Relaxed structures: amorphous Y0.5Zr0.5O1.07N0.46 on 4H-SiC

The learned potential PET-MAD made the insulator by melting and quenching. DFT then relaxed each cell, the stacks only partly.

A periodic stack with two interfaces, and hydrogen caps where the channel is cut (C120H24N21O47Si120Y19Zr19), relaxed in r2SCAN:
370
Lattice="9.2284 5.328 0 -9.2284 5.328 0 0 0 44.8338" pbc="T T T"
Si 0.027 0.017 0.019
Si -1.55 2.671 0.014
Si 3.054 5.357 0.048
Si 1.504 2.702 0.06
Si -6.17 5.327 0.094
Si 1.563 7.996 0.057
C -3.077 7.095 0.538
C -3.081 1.784 0.603
C -0.014 1.795 0.646
C 3.066 1.804 0.611
C -1.538 4.448 0.598
C 4.613 4.451 0.581
C -0.002 7.095 0.551
C -1.532 9.764 0.587
C -4.63 4.43 0.657
C 1.526 4.463 0.652
C 3.098 7.116 0.656
C 1.532 9.762 0.674
Si -3.077 1.776 2.507
Si -0.006 1.779 2.525
Si 3.078 1.784 2.515
Si -4.616 4.434 2.527
Si -1.534 4.444 2.503
Si 1.532 4.447 2.529
Si 4.617 4.439 2.499
Si -3.074 7.103 2.47
Si -0.006 7.1 2.481
Si 3.085 7.108 2.529
Si -1.538 9.761 2.485
Si 1.534 9.762 2.538
C -1.538 0.888 3.142
C 1.538 0.888 3.142
C -6.152 3.552 3.142
C -3.076 3.552 3.142
C 0 3.552 3.142
C 3.076 3.552 3.142
C 6.152 3.552 3.142
C -4.614 6.216 3.142
C -1.538 6.216 3.142
C 1.538 6.216 3.142
C 4.614 6.216 3.142
C 0 8.88 3.142
Si -1.538 0.888 5.036
Si 1.538 0.888 5.036
Si -6.152 3.552 5.036
Si -3.076 3.552 5.036
Si 0 3.552 5.036
Si 3.076 3.552 5.036
Si 6.152 3.552 5.036
Si -4.614 6.216 5.036
Si -1.538 6.216 5.036
Si 1.538 6.216 5.036
Si 4.614 6.216 5.036
Si 0 8.88 5.036
C -3.076 1.776 5.666
C 0 1.776 5.666
C 3.076 1.776 5.666
C -7.69 4.44 5.666
C -4.614 4.44 5.666
C -1.538 4.44 5.666
C 1.538 4.44 5.666
C 4.614 4.44 5.666
C 7.69 4.44 5.666
C -3.076 7.104 5.666
C 0 7.104 5.666
C 3.076 7.104 5.666
Si -3.076 1.776 7.554
Si 0 1.776 7.554
Si 3.076 1.776 7.554
Si -7.69 4.44 7.554
Si -4.614 4.44 7.554
Si -1.538 4.44 7.554
Si 1.538 4.44 7.554
Si 4.614 4.44 7.554
Si 7.69 4.44 7.554
Si -3.076 7.104 7.554
Si 0 7.104 7.554
Si 3.076 7.104 7.554
C 0 0 8.178
C -4.614 2.664 8.178
C -1.538 2.664 8.178
C 1.538 2.664 8.178
C 4.614 2.664 8.178
C -6.152 5.328 8.178
C -3.076 5.328 8.178
C 0 5.328 8.178
C 3.076 5.328 8.178
C 6.152 5.328 8.178
C -1.538 7.992 8.178
C 1.538 7.992 8.178
Si 0 0 10.071
Si -4.614 2.664 10.071
Si -1.538 2.664 10.071
Si 1.538 2.664 10.071
Si 4.614 2.664 10.071
Si -6.152 5.328 10.071
Si -3.076 5.328 10.071
Si 0 5.328 10.071
Si 3.076 5.328 10.071
Si 6.152 5.328 10.071
Si -1.538 7.992 10.071
Si 1.538 7.992 10.071
C -3.076 1.776 10.702
C 0 1.776 10.702
C 3.076 1.776 10.702
C -7.69 4.44 10.702
C -4.614 4.44 10.702
C -1.538 4.44 10.702
C 1.538 4.44 10.702
C 4.614 4.44 10.702
C 7.69 4.44 10.702
C -3.076 7.104 10.702
C 0 7.104 10.702
C 3.076 7.104 10.702
H -3.076 1.776 11.772
H 0 1.776 11.772
H 3.076 1.776 11.772
H -7.69 4.44 11.772
H -4.614 4.44 11.772
H -1.538 4.44 11.772
H 1.538 4.44 11.772
H 4.614 4.44 11.772
H 7.69 4.44 11.772
H -3.076 7.104 11.772
H 0 7.104 11.772
H 3.076 7.104 11.772
H -3.076 1.776 15.632
H 0 1.776 15.632
H 3.076 1.776 15.632
H -7.69 4.44 15.632
H -4.614 4.44 15.632
H -1.538 4.44 15.632
H 1.538 4.44 15.632
H 4.614 4.44 15.632
H 7.69 4.44 15.632
H -3.076 7.104 15.632
H 0 7.104 15.632
H 3.076 7.104 15.632
C -3.076 1.776 16.702
C 0 1.776 16.702
C 3.076 1.776 16.702
C -7.69 4.44 16.702
C -4.614 4.44 16.702
C -1.538 4.44 16.702
C 1.538 4.44 16.702
C 4.614 4.44 16.702
C 7.69 4.44 16.702
C -3.076 7.104 16.702
C 0 7.104 16.702
C 3.076 7.104 16.702
Si 0 0 17.333
Si -4.614 2.664 17.333
Si -1.538 2.664 17.333
Si 1.538 2.664 17.333
Si 4.614 2.664 17.333
Si -6.152 5.328 17.333
Si -3.076 5.328 17.333
Si 0 5.328 17.333
Si 3.076 5.328 17.333
Si 6.152 5.328 17.333
Si -1.538 7.992 17.333
Si 1.538 7.992 17.333
C 0 0 19.227
C -4.614 2.664 19.227
C -1.538 2.664 19.227
C 1.538 2.664 19.227
C 4.614 2.664 19.227
C -6.152 5.328 19.227
C -3.076 5.328 19.227
C 0 5.328 19.227
C 3.076 5.328 19.227
C 6.152 5.328 19.227
C -1.538 7.992 19.227
C 1.538 7.992 19.227
Si -3.076 1.776 19.85
Si 0 1.776 19.85
Si 3.076 1.776 19.85
Si -7.69 4.44 19.85
Si -4.614 4.44 19.85
Si -1.538 4.44 19.85
Si 1.538 4.44 19.85
Si 4.614 4.44 19.85
Si 7.69 4.44 19.85
Si -3.076 7.104 19.85
Si 0 7.104 19.85
Si 3.076 7.104 19.85
C -3.076 1.776 21.738
C 0 1.776 21.738
C 3.076 1.776 21.738
C -7.69 4.44 21.738
C -4.614 4.44 21.738
C -1.538 4.44 21.738
C 1.538 4.44 21.738
C 4.614 4.44 21.738
C 7.69 4.44 21.738
C -3.076 7.104 21.738
C 0 7.104 21.738
C 3.076 7.104 21.738
Si -1.538 0.888 22.368
Si 1.538 0.888 22.368
Si -6.152 3.552 22.368
Si -3.076 3.552 22.368
Si 0 3.552 22.368
Si 3.076 3.552 22.368
Si 6.152 3.552 22.368
Si -4.614 6.216 22.368
Si -1.538 6.216 22.368
Si 1.538 6.216 22.368
Si 4.614 6.216 22.368
Si 0 8.88 22.368
C -1.538 0.888 24.262
C 1.538 0.888 24.262
C -6.152 3.552 24.262
C -3.076 3.552 24.262
C 0 3.552 24.262
C 3.076 3.552 24.262
C 6.152 3.552 24.262
C -4.614 6.216 24.262
C -1.538 6.216 24.262
C 1.538 6.216 24.262
C 4.614 6.216 24.262
C 0 8.88 24.262
Si -0.007 1.78 24.915
Si -4.619 4.431 24.905
Si -1.55 4.445 24.892
Si 1.542 4.436 24.88
Si 4.635 4.447 24.926
Si -6.144 7.105 24.935
Si -3.085 7.103 24.917
Si -0.005 7.098 24.854
Si 3.077 7.102 24.873
Si 6.146 7.101 24.92
Si -1.533 9.759 24.875
Si 1.546 9.762 24.864
C -0.013 7.08 26.712
C 3.053 7.088 26.739
C -1.484 9.725 26.746
C 1.56 9.745 26.732
C -4.643 4.406 26.784
C 1.551 4.436 26.768
C -1.563 4.47 26.771
C 4.68 4.477 26.846
C -3.098 7.104 26.823
C 6.14 7.098 26.817
C -0.023 1.781 26.867
C -6.139 7.107 26.885
Si -0.005 5.326 27.326
Si 3.102 5.337 27.349
Si 1.507 7.957 27.318
Si 0.045 10.602 27.325
Si -1.622 2.734 27.438
Si -6.159 5.279 27.423
Si -1.53 7.948 27.353
Si 1.54 2.696 27.464
Si -3.145 5.314 27.47
Si 6.321 5.336 27.523
Si 4.558 7.949 27.464
Si 4.659 2.729 27.555
O 1.376 7.952 28.941
O -9.029 5.215 28.998
O 0.045 5.359 28.983
O 3.076 5.351 29.013
O -1.438 7.854 29.017
O -6.274 5.234 29.098
N 1.487 2.784 29.239
N -1.705 2.878 29.174
N -3.282 5.201 29.162
N 6.766 5.274 29.209
N 4.363 7.864 29.176
N 4.624 2.898 29.288
Zr -0.26 1.744 29.839
Zr -5.981 7.055 30.056
Zr -3.443 3.494 30.272
Zr 1.576 4.88 30.289
Y 4.955 5.185 30.317
Zr -0.892 9.301 30.339
Y -1.628 6.017 30.35
Zr 2.614 8.471 30.424
O 2.508 6.613 31.472
N 0.907 9.15 31.574
O 2.263 3.68 31.73
O -5.148 3.854 31.655
O 0.114 5.327 31.684
O -1.553 7.677 31.797
N -0.244 1.71 31.878
O -2.687 4.765 31.914
O 7.331 4.79 31.91
O 5.602 7.041 31.861
N -5.744 6.552 32.049
O 4.864 4.394 32.442
Zr -2.016 1.242 32.837
Zr -4.336 5.286 32.946
Y 0.461 7.237 32.87
Y -7.73 5.548 33.007
Y 0.341 3.592 33.133
Zr 3.578 3.056 33.271
Y 3.826 6.475 33.348
Zr -2.458 8.696 33.356
O 1.841 2.254 34.143
O -6.026 4.631 34.085
N -3.928 7.375 34.106
O -1.401 2.448 34.369
O 6.682 5.239 34.507
O 1.998 7.384 34.467
O -0.913 8.121 34.5
N 3.274 4.686 34.702
O -3.472 4.646 34.904
N -0.071 4.961 34.859
N -8.655 5.378 35.395
O 4.737 7.255 35.356
Zr -5.391 3.734 35.709
Zr -1.549 4.028 35.736
Y 1.69 5.805 35.915
Zr -1.172 0.76 36.001
Y 4.84 5 36.136
Zr -3.628 6.612 36.063
Y 2.071 1.478 36.188
Y 0.252 8.635 36.383
N -5.252 5.665 36.776
N -0.785 2.528 37.113
O -2.16 5.538 37.063
O 2.457 8.587 37.093
N 5.029 2.986 37.354
N 7.826 4.549 37.388
O 3.277 5.602 37.605
O 0.591 6.728 37.787
O 1.971 2.015 38.326
Zr -2.748 8.976 38.734
Y -1.032 5.703 38.907
Y -4.962 6.572 38.922
Y 2.724 7.381 38.967
Zr -0.04 2.201 39.059
Y 2.581 4.104 39.07
N -2.541 7.185 39.576
N 0.363 4.025 39.792
O -4.666 2.869 40.375
O 3.887 2.992 40.401
O 6.273 4.748 40.411
O -1.576 2.139 40.639
N 2.78 5.684 40.592
O 1.466 8.045 40.658
O -5.221 5.568 40.811
O 0.908 1.64 40.914
O -1.975 4.739 40.938
Zr -3.081 3.216 41.581
Zr -0.086 3.242 41.813
Y -6.149 3.77 41.823
Y 4.507 4.747 41.763
Y -2.909 6.703 41.798
Y 7.937 4.65 41.946
Zr 1.48 6.364 41.948
Y 2.836 1.703 41.968
N -1.532 8.017 42.932
O -4.586 2.722 43.136
O 4.563 2.709 43.1
O 0.1 5.177 43.068
O 0.132 0.103 43.247
O -1.583 2.725 43.177
O 1.406 2.819 43.242
O -3.203 5.069 43.191
O 2.944 5.445 43.238
O 6.19 5.366 43.153
O 1.733 7.951 43.25
O -6.217 5.338 43.307
Si -1.527 7.995 44.647
Si -4.612 2.676 44.808
Si 4.617 2.675 44.784
Si -3.113 5.281 44.809
Si 0 5.311 44.779
Si 6.172 5.341 44.807

A periodic stack with two interfaces, and hydrogen caps where the channel is cut (C120H24N21O47Si120Y19Zr19), relaxed in r2SCAN:
370
Lattice="9.2284 5.328 0 -9.2284 5.328 0 0 0 44.7537" pbc="T T T"
Si -1.534 8.009 0.035
Si 9.214 5.324 0.374
C -0.035 1.782 0.628
C 3.033 1.752 0.594
C -1.548 4.417 0.6
C 1.537 4.426 0.574
C 4.64 4.408 0.628
C -4.649 4.465 0.57
C -3.087 7.128 0.619
C -0.022 7.076 0.624
C 3.065 7.078 0.625
C 6.101 7.088 0.631
C 1.515 9.717 0.603
C 7.676 4.442 0.671
Si -0.008 1.786 2.547
Si -4.618 4.449 2.477
Si -1.542 4.436 2.486
Si 1.54 4.439 2.483
Si 4.619 4.436 2.504
Si -6.154 7.1 2.489
Si -3.079 7.106 2.501
Si -0.003 7.087 2.504
Si 3.077 7.094 2.5
Si 6.135 7.105 2.501
Si 1.543 9.754 2.543
Si 7.681 4.438 2.571
C -1.538 0.888 3.142
C 1.538 0.888 3.142
C -6.152 3.552 3.142
C -3.076 3.552 3.142
C 0 3.552 3.142
C 3.076 3.552 3.142
C 6.152 3.552 3.142
C -4.614 6.216 3.142
C -1.538 6.216 3.142
C 1.538 6.216 3.142
C 4.614 6.216 3.142
C 0 8.88 3.142
Si -1.538 0.888 5.036
Si 1.538 0.888 5.036
Si -6.152 3.552 5.036
Si -3.076 3.552 5.036
Si 0 3.552 5.036
Si 3.076 3.552 5.036
Si 6.152 3.552 5.036
Si -4.614 6.216 5.036
Si -1.538 6.216 5.036
Si 1.538 6.216 5.036
Si 4.614 6.216 5.036
Si 0 8.88 5.036
C -3.076 1.776 5.666
C 0 1.776 5.666
C 3.076 1.776 5.666
C -7.69 4.44 5.666
C -4.614 4.44 5.666
C -1.538 4.44 5.666
C 1.538 4.44 5.666
C 4.614 4.44 5.666
C 7.69 4.44 5.666
C -3.076 7.104 5.666
C 0 7.104 5.666
C 3.076 7.104 5.666
Si -3.076 1.776 7.554
Si 0 1.776 7.554
Si 3.076 1.776 7.554
Si -7.69 4.44 7.554
Si -4.614 4.44 7.554
Si -1.538 4.44 7.554
Si 1.538 4.44 7.554
Si 4.614 4.44 7.554
Si 7.69 4.44 7.554
Si -3.076 7.104 7.554
Si 0 7.104 7.554
Si 3.076 7.104 7.554
C 0 0 8.178
C -4.614 2.664 8.178
C -1.538 2.664 8.178
C 1.538 2.664 8.178
C 4.614 2.664 8.178
C -6.152 5.328 8.178
C -3.076 5.328 8.178
C 0 5.328 8.178
C 3.076 5.328 8.178
C 6.152 5.328 8.178
C -1.538 7.992 8.178
C 1.538 7.992 8.178
Si 0 0 10.071
Si -4.614 2.664 10.071
Si -1.538 2.664 10.071
Si 1.538 2.664 10.071
Si 4.614 2.664 10.071
Si -6.152 5.328 10.071
Si -3.076 5.328 10.071
Si 0 5.328 10.071
Si 3.076 5.328 10.071
Si 6.152 5.328 10.071
Si -1.538 7.992 10.071
Si 1.538 7.992 10.071
C -3.076 1.776 10.702
C 0 1.776 10.702
C 3.076 1.776 10.702
C -7.69 4.44 10.702
C -4.614 4.44 10.702
C -1.538 4.44 10.702
C 1.538 4.44 10.702
C 4.614 4.44 10.702
C 7.69 4.44 10.702
C -3.076 7.104 10.702
C 0 7.104 10.702
C 3.076 7.104 10.702
H -3.076 1.776 11.772
H 0 1.776 11.772
H 3.076 1.776 11.772
H -7.69 4.44 11.772
H -4.614 4.44 11.772
H -1.538 4.44 11.772
H 1.538 4.44 11.772
H 4.614 4.44 11.772
H 7.69 4.44 11.772
H -3.076 7.104 11.772
H 0 7.104 11.772
H 3.076 7.104 11.772
H -3.076 1.776 15.632
H 0 1.776 15.632
H 3.076 1.776 15.632
H -7.69 4.44 15.632
H -4.614 4.44 15.632
H -1.538 4.44 15.632
H 1.538 4.44 15.632
H 4.614 4.44 15.632
H 7.69 4.44 15.632
H -3.076 7.104 15.632
H 0 7.104 15.632
H 3.076 7.104 15.632
C -3.076 1.776 16.702
C 0 1.776 16.702
C 3.076 1.776 16.702
C -7.69 4.44 16.702
C -4.614 4.44 16.702
C -1.538 4.44 16.702
C 1.538 4.44 16.702
C 4.614 4.44 16.702
C 7.69 4.44 16.702
C -3.076 7.104 16.702
C 0 7.104 16.702
C 3.076 7.104 16.702
Si 0 0 17.333
Si -4.614 2.664 17.333
Si -1.538 2.664 17.333
Si 1.538 2.664 17.333
Si 4.614 2.664 17.333
Si -6.152 5.328 17.333
Si -3.076 5.328 17.333
Si 0 5.328 17.333
Si 3.076 5.328 17.333
Si 6.152 5.328 17.333
Si -1.538 7.992 17.333
Si 1.538 7.992 17.333
C 0 0 19.227
C -4.614 2.664 19.227
C -1.538 2.664 19.227
C 1.538 2.664 19.227
C 4.614 2.664 19.227
C -6.152 5.328 19.227
C -3.076 5.328 19.227
C 0 5.328 19.227
C 3.076 5.328 19.227
C 6.152 5.328 19.227
C -1.538 7.992 19.227
C 1.538 7.992 19.227
Si -3.076 1.776 19.85
Si 0 1.776 19.85
Si 3.076 1.776 19.85
Si -7.69 4.44 19.85
Si -4.614 4.44 19.85
Si -1.538 4.44 19.85
Si 1.538 4.44 19.85
Si 4.614 4.44 19.85
Si 7.69 4.44 19.85
Si -3.076 7.104 19.85
Si 0 7.104 19.85
Si 3.076 7.104 19.85
C -3.076 1.776 21.738
C 0 1.776 21.738
C 3.076 1.776 21.738
C -7.69 4.44 21.738
C -4.614 4.44 21.738
C -1.538 4.44 21.738
C 1.538 4.44 21.738
C 4.614 4.44 21.738
C 7.69 4.44 21.738
C -3.076 7.104 21.738
C 0 7.104 21.738
C 3.076 7.104 21.738
Si -1.538 0.888 22.369
Si 1.538 0.888 22.369
Si -6.152 3.552 22.369
Si -3.076 3.552 22.369
Si 0 3.552 22.369
Si 3.076 3.552 22.369
Si 6.152 3.552 22.369
Si -4.614 6.216 22.369
Si -1.538 6.216 22.369
Si 1.538 6.216 22.369
Si 4.614 6.216 22.369
Si 0 8.88 22.369
C -1.538 0.888 24.262
C 1.538 0.888 24.262
C -6.152 3.552 24.262
C -3.076 3.552 24.262
C 0 3.552 24.262
C 3.076 3.552 24.262
C 6.152 3.552 24.262
C -4.614 6.216 24.262
C -1.538 6.216 24.262
C 1.538 6.216 24.262
C 4.614 6.216 24.262
C 0 8.88 24.262
Si -3.079 1.785 24.843
Si 4.608 4.428 24.835
Si 0.013 1.775 24.889
Si -7.685 4.442 24.937
Si -4.622 4.446 24.928
Si -1.531 4.448 24.894
Si 1.55 4.445 24.909
Si -6.147 7.099 24.937
Si -3.081 7.094 24.907
Si 0.011 7.101 24.904
Si 3.075 7.12 24.914
Si -1.531 9.762 24.853
C 4.632 4.425 26.7
C -3.056 1.795 26.763
C 0.016 1.772 26.762
C -4.605 4.46 26.842
C -1.516 4.456 26.775
C 1.599 4.46 26.784
C -6.135 7.106 26.846
C -3.071 7.101 26.796
C 0.032 7.109 26.777
C 3.114 7.154 26.798
C -1.528 9.761 26.797
C -7.691 4.443 26.851
Si 6.143 5.333 27.019
Si -1.491 2.683 27.326
Si 1.54 2.685 27.442
Si -3.049 5.335 27.438
Si 0.061 5.33 27.417
Si 3.172 5.388 27.413
Si -1.516 7.949 27.373
Si -0.001 0.014 27.471
Si -4.574 2.691 27.464
Si 4.639 2.688 27.491
Si -6.163 5.333 27.534
Si 1.559 7.977 27.522
O -1.528 2.66 28.966
O 0.101 5.337 29.015
O -1.527 7.966 28.996
O -4.323 2.732 29.107
N 1.411 2.696 29.15
O -3.026 5.295 29.109
N 3.548 5.467 29.05
N 4.663 2.861 29.196
O -6.216 5.295 29.2
N 9.085 5.35 29.201
N 1.588 7.959 29.248
Zr 2.809 3.859 30.11
Zr -0.032 1.753 30.246
Y 6.465 3.855 30.336
Zr -2.729 3.643 30.387
Zr 1.264 9.588 30.432
Y -0.631 6.63 30.511
Y 3.332 7.134 30.453
Y -4.701 6.413 30.572
O -1.311 4.677 31.365
O -1.797 1.956 31.49
O -2.765 7.343 31.455
O -0.224 8.654 31.455
O -4.206 4.285 31.581
O 2.603 5.41 31.646
O 0.962 0.72 31.7
N 3.272 2.678 31.715
O 2.543 8.676 32.102
N 5.818 4.82 32.387
Zr 3.912 4.576 33.062
Zr 7.137 6.164 33.236
Y 2.095 1.855 33.376
Zr -5.017 3.966 33.544
Y -1.379 4.597 33.537
Y 0.675 8.67 33.523
Y -2.781 8.005 33.582
O -3.682 2.321 33.671
O -0.44 6.609 33.791
O 0.069 2.854 33.949
O -6.767 5.136 34.12
O -3.518 5.41 34.065
N -1.215 9.771 34.096
N 4.258 2.899 34.193
O 3.791 5.632 34.843
O -1.949 1.41 35.363
N -5.331 3.344 35.603
Zr 5.136 6.941 35.679
N -1.468 4.575 35.906
N 0.775 8.55 35.92
Zr -0.307 2.738 36.004
Zr -0.193 6.592 36.02
Y 3.898 3.604 36.233
Zr -6.875 4.649 36.178
Zr -3.261 5.758 36.17
Zr -1.229 9.871 36.199
N -2.053 7.443 36.324
O 1.627 3.36 36.363
O 5.868 4.799 36.408
O -5.382 6.355 36.523
O 0.29 0.652 36.721
O 5.566 7.365 37.715
O 3.334 5.426 37.799
N 0.477 6.245 37.932
O -0.466 2.89 38.126
Y 2.446 7.398 38.104
O -6.555 4.437 38.218
O -3.401 5.579 38.239
Y 1.549 4.123 38.466
Y 5.526 5.299 38.518
O 4.263 3.028 38.636
N -1.36 9.862 38.603
Zr -5.491 6.334 38.654
Zr -0.148 0.903 38.917
Y -2.488 3.619 38.876
Y -1.45 7.349 38.866
O 1.789 1.641 39.196
O 2.61 7.269 40.243
O -1.522 1.826 40.255
O -1.286 5.137 40.352
O -3.747 3.432 40.634
O 5.538 5.272 40.709
N -5.283 6.245 40.717
O -2.721 7.882 40.701
O 1.967 3.795 40.777
O -0.165 7.892 40.777
O -8.697 5.446 40.957
Y 4.497 3.343 41.115
Y 1.715 8.89 41.308
Y -1.588 9.701 41.333
Zr 2.132 1.38 41.545
Y -0.361 3.439 41.663
Y 1.906 5.849 41.769
Zr -1.516 6.471 41.923
Zr 5.939 7.106 41.887
Zr -4.511 4.729 42.034
N -6.459 5.239 42.921
N -0.034 5.34 42.933
N -1.707 2.491 43.009
N -4.688 2.76 42.988
N -2.984 5.526 43.031
O 1.326 2.524 43.087
O 4.418 2.6 43.091
O 3.308 5.231 43.129
O 6.347 5.3 43.113
O 1.547 7.779 43.11
O -1.443 8.196 43.16
Si -6.227 5.318 44.649
Si -1.626 2.636 44.691
Si 1.51 2.646 44.73
Si 4.574 2.644 44.7
Si -0.018 5.305 44.665
Si 3.13 5.291 44.743
Si 6.152 5.324 44.741
Si -3.065 5.356 44.737
Si 1.521 7.905 44.737
Si 4.57 7.998 44.691
